Relaxed surfaces of In5TeSnSb3 (C2221)

Miller indices refer to the conventional cell with roughly a = 32.8 Å, b = 6.5 Å, c = 6.5 Å. A slab's termination, or an adsorbate's site, needn't be the most stable one. Unless it was free, the lattice is the bulk crystal's, which may come from another functional.

A (011) slab (50 In, 30 Sb, 10 Sn and 10 Te atoms), relaxed in r2SCAN+rVV10:
100
Lattice="9.2415 0 0 0 32.915 0 0 0 23.804" pbc="T T F"
Sn 2.295 21.681 6.678
Sn 6.932 28.239 6.68
Sb 2.356 1.694 7.027
Sb 6.912 1.73 7.009
Sb 2.23 8.33 7.03
Sb 7.032 8.319 7.028
Sb 2.387 14.939 7.002
Sb 6.871 14.973 7.024
Te 6.951 21.319 7.221
Te 2.328 27.935 7.214
In 9.239 0.366 7.82
In 4.629 7.101 7.798
In 0.005 13.713 7.776
In 0.258 20.073 7.808
In 4.38 20.122 7.781
In 4.866 26.667 7.794
In 9.019 26.69 7.802
In 4.651 0.321 7.87
In 0.013 6.829 7.905
In 4.633 13.461 7.873
In 2.311 22.851 9.312
In 6.925 29.384 9.326
In 2.222 3.047 9.527
In 7.039 3.064 9.522
Te 4.627 4.761 9.502
In 2.395 9.699 9.52
In 6.869 9.686 9.518
Te 0.005 11.428 9.54
In 2.343 16.284 9.51
In 6.916 16.342 9.515
Sb 9.22 31.07 9.539
Sb 0.034 17.931 9.621
Sb 4.603 17.987 9.592
In 6.94 22.901 9.637
Sb 0.011 24.528 9.586
Sb 4.62 24.516 9.585
In 2.318 29.485 9.643
Sn 0.015 4.737 9.705
Sn 4.637 11.347 9.661
Sb 4.657 31.086 9.655
In 4.638 13.091 11.831
In 9.239 32.73 11.833
Sb 2.318 1.461 11.902
Sb 6.938 1.484 11.902
In 0.01 6.458 11.895
In 4.625 6.458 11.909
Sb 2.318 8.126 11.902
Sb 6.938 8.117 11.902
Sb 2.318 14.731 11.902
Sb 6.938 14.772 11.902
In 4.725 19.613 11.902
In 9.152 19.613 11.902
Te 2.318 21.319 11.902
Sn 6.938 21.297 11.902
In 0.122 26.156 11.907
In 4.514 26.156 11.897
Te 6.938 27.837 11.902
Sn 2.318 27.869 11.902
In 9.239 13.091 11.972
In 4.638 32.73 11.971
Sn 4.62 4.737 14.099
Sn 9.24 11.347 14.143
Sb 9.22 31.086 14.149
Sb 4.601 17.931 14.183
Sb 0.033 17.987 14.212
In 6.937 22.901 14.167
Sb 0.015 24.516 14.219
Sb 4.624 24.528 14.218
In 2.317 29.485 14.161
In 2.414 3.047 14.277
In 6.838 3.064 14.282
Te 0.009 4.761 14.302
In 2.241 9.699 14.284
In 7.008 9.686 14.286
Te 4.63 11.428 14.264
In 2.292 16.284 14.294
In 6.961 16.342 14.289
Sb 4.657 31.07 14.265
In 2.325 22.851 14.492
In 6.952 29.384 14.478
In 9.226 0.321 15.934
In 4.622 6.829 15.899
In 0.002 13.461 15.931
In 4.638 0.366 15.984
In 0.007 7.101 16.006
In 4.631 13.713 16.028
In 0.256 20.122 16.023
In 4.378 20.073 15.996
In 4.858 26.69 16.002
In 9.011 26.667 16.01
Te 6.926 21.319 16.583
Te 2.307 27.935 16.59
Sb 2.279 1.694 16.777
Sb 6.965 1.73 16.794
Sb 2.405 8.33 16.774
Sb 6.845 8.319 16.776
Sb 2.249 14.939 16.802
Sb 7.006 14.973 16.78
Sn 2.341 21.681 17.126
Sn 6.945 28.239 17.124

A (510) slab (30 In, 18 Sb, 6 Sn and 6 Te atoms), relaxed in r2SCAN+rVV10:
60
Lattice="6.5382 0 0 0 23.1831 0 0 0 26.0824" pbc="T T F"
Sn 3.489 15.222 6.655
Sb 3.389 5.94 6.95
Sb 3.391 19.851 6.873
Sb 3.393 10.521 6.972
Te 3.232 1.357 7.189
In 2.131 12.969 7.71
In 2.069 17.465 7.692
In 1.938 3.78 7.927
In 2.018 8.249 7.858
In 1.931 21.997 7.863
In 4.659 15.23 9.267
In 4.857 19.794 9.298
In 4.748 6.01 9.463
In 4.681 10.541 9.5
Sb 6.446 17.47 9.528
In 4.85 1.261 9.574
Te 6.448 12.876 9.627
Sn 6.35 22.118 9.618
Sb 6.342 3.666 9.702
Sb 6.419 8.279 9.678
Sb 3.135 1.314 11.835
Sb 3.153 5.959 11.828
Sb 3.205 15.218 11.752
Te 3.166 19.87 11.774
Sn 3.2 10.617 11.865
In 1.464 17.451 11.909
In 1.433 22.224 11.89
In 1.534 3.643 11.983
In 1.599 8.343 11.952
In 1.602 12.892 12.045
In 4.871 15.257 14.038
In 4.803 1.322 14.1
In 4.868 19.806 14.13
Sb 6.404 3.652 14.248
In 4.702 5.925 14.192
In 4.733 10.698 14.174
Sn 6.469 17.532 14.217
Te 6.435 8.279 14.308
Sb 6.474 12.931 14.33
Sb 6.422 22.19 14.254
Sb 3.073 1.3 16.381
Sb 3.149 19.87 16.405
In 1.581 3.705 16.508
Sn 3.081 6.031 16.464
Te 3.179 15.273 16.455
Sb 3.177 10.679 16.555
In 1.412 17.607 16.583
In 1.479 22.138 16.62
In 1.588 8.355 16.785
In 1.39 12.919 16.816
In 5.207 1.186 18.156
In 5.2 6.152 18.22
In 5.287 19.9 18.224
In 5.338 10.684 18.39
In 5.4 15.18 18.372
Te 6.501 3.608 18.894
Sb 0.124 17.628 19.11
Sb 0.12 22.209 19.132
Sb 0.122 8.298 19.209
Sn 0.22 12.927 19.428

A (111) slab (30 In, 18 Sb, 6 Sn and 6 Te atoms), relaxed in r2SCAN+rVV10 with the first 20 atoms held:
60
Lattice="9.2415 0 0 2.3079 16.6189 0 0 0 27.3913" pbc="T T F"
In 2.41 7.836 11.746
In 6.861 7.834 11.759
Sn 4.635 9.473 11.982
Te 9.256 9.509 11.987
In 2.34 14.373 12.655
In 6.931 14.368 12.685
Sb 4.635 15.998 12.898
Sb 9.256 15.966 12.894
In 9.265 4.299 13.504
In 4.631 4.275 13.671
Sb 2.328 5.908 13.815
Sb 6.948 5.893 13.813
In 4.628 10.84 14.395
In 9.268 10.809 14.615
Sb 6.948 12.422 14.729
Sb 2.328 12.454 14.734
In 2.441 0.654 15.42
In 6.84 0.657 15.401
Sn 4.64 2.328 15.645
Te 9.261 2.292 15.64
Sn 9.273 10.592 6.926
Te 4.637 10.195 7.43
In 2.063 8.882 7.91
In 7.218 8.9 7.9
Sb 2.371 0.315 8.136
Sb 6.904 0.332 8.12
In 4.64 4.376 8.258
In 6.956 15.427 8.745
In 2.317 15.52 8.748
Sb 2.507 6.451 9.248
Sb 6.736 6.481 9.233
In 9.232 5.3 9.571
In 9.277 11.426 9.67
In 4.642 11.437 10.001
Sb 6.974 13.034 10.196
Sb 2.329 13.073 10.15
In 2.26 1.339 10.796
In 6.98 1.305 10.806
Sn 9.229 2.944 11.073
Te 4.626 2.98 11.071
In 1.974 6.922 16.421
In 6.77 7.064 16.363
Sn 9.072 8.712 16.553
Te 4.378 8.761 16.572
In 2.203 13.648 17.299
In 6.883 13.64 17.303
Sb 4.531 15.264 17.41
Sb 9.168 15.324 17.443
Sb 6.243 4.405 17.52
In 8.874 3.347 18.348
In 3.822 3.646 18.604
In 9.126 10.598 18.577
In 4.511 10.791 18.605
Sb 1.648 5.357 18.755
In 1.731 0.413 19.533
In 6.983 0.528 19.57
Sb 2.161 11.952 19.577
Sb 6.861 11.957 19.592
Te 4.31 1.465 20.327
Sn 9.011 1.939 20.904

A (401) slab (20 In, 12 Sb, 4 Sn and 4 Te atoms), relaxed in r2SCAN+rVV10 with the first 15 atoms held:
40
Lattice="6.5313 0 0 -3.2656 21.02 0 0 0 24.3501" pbc="T T F"
Sb 3.266 6.848 10.529
In 1.654 9.152 10.786
Sb 3.266 11.455 11.044
In 1.705 13.788 11.387
Sn 3.266 16.074 11.549
In 1.697 18.352 11.757
Sb 3.266 20.685 12.061
In 4.834 1.917 12.289
Te 0 4.291 12.561
In 4.826 6.655 12.879
Sb 0 8.907 13.068
In -1.654 11.185 13.346
Sb 0 13.464 13.623
In -1.705 15.716 13.812
Te 0 18.08 14.131
Te 0.237 0.215 7.389
Sb 0.304 4.863 7.656
In 2.938 18.363 8.054
Sb 0.363 9.387 8.228
In 5.364 2.541 8.277
In 5.435 7.018 8.768
Te 0.164 13.981 8.89
In -1.113 11.478 9.297
Sb 0.217 18.678 9.325
In -1.329 16.376 9.618
In -1.516 20.912 9.807
Sn 3.254 2.219 10.017
In 1.675 4.505 10.128
Sb 3.011 1.75 14.535
In -1.86 20.417 14.55
In 2.229 8.596 15.047
In 1.391 4.109 15.08
Sn 3.529 5.952 15.271
In 2.217 13.357 15.368
Sb 3.584 10.951 15.873
In 2.267 18.176 16.022
In 5.221 1.818 16.286
Sb 3.55 15.623 16.355
Sb 5.668 4.603 16.847
Sn -3.063 20.503 17.163

A (601) slab (30 In, 18 Sb, 6 Sn and 6 Te atoms), relaxed in r2SCAN+rVV10 with the first 22 atoms held:
60
Lattice="6.5313 0 0 -3.2656 25.6043 0 0 0 26.6958" pbc="T T F"
Sn 3.266 4.334 11.121
In 1.697 2.061 11.373
Sb 0 25.319 11.541
In -1.697 23.067 11.768
Te 0 20.686 11.976
In -1.705 18.306 12.137
Sb 0 16.062 12.402
In -1.654 13.774 12.585
Sb 0 11.486 12.769
In 4.826 9.242 13.034
Te 0 6.862 13.195
In 4.834 4.481 13.403
Sb 0 2.229 13.63
In 1.697 25.487 13.798
Sn 3.266 23.214 14.05
In 1.705 20.941 14.348
Sb 3.266 18.587 14.478
In 1.654 16.278 14.687
Sb 3.266 13.97 14.895
In 1.705 11.615 15.025
Sn 3.266 9.343 15.323
In 1.697 7.07 15.575
Sb 0.417 20.461 7.064
Te 0.069 15.749 7.68
Sb 0.256 11.062 7.905
In -0.386 23.044 8.037
In -1.2 18.414 8.099
Sb 0.277 6.467 8.264
In -1.203 13.356 8.574
Te 0.053 1.756 8.886
In 5.387 8.807 8.912
In 5.327 4.303 9.292
Sb 3.502 22.886 9.275
In 1.612 25.003 9.269
In 1.81 20.586 9.543
Sn 3.225 18.24 9.873
In 1.632 15.979 10.095
Sb 3.18 13.61 10.304
In 1.592 11.263 10.424
In 1.677 6.584 10.744
Sb 3.233 8.964 10.691
Sb 3.243 4.696 15.722
Te 3.233 0.073 16.133
In 1.45 2.465 16.114
In -1.775 23.295 16.417
Sb -0.07 21.006 16.553
Sb -0.134 16.393 16.909
In -1.733 18.721 16.889
In -1.103 9.356 17.099
In 4.68 14.128 17.352
In 5.425 4.803 17.53
Te 0.252 12.036 17.489
In 5.508 0.271 17.991
Sb 0.341 7.207 18.079
In 2.102 21.067 18.338
Sn 0.336 2.66 18.744
In 2.074 16.332 18.69
Sb 3.456 23.478 18.934
Sn 2.572 13.544 19.282
Sb 3.385 18.774 19.354
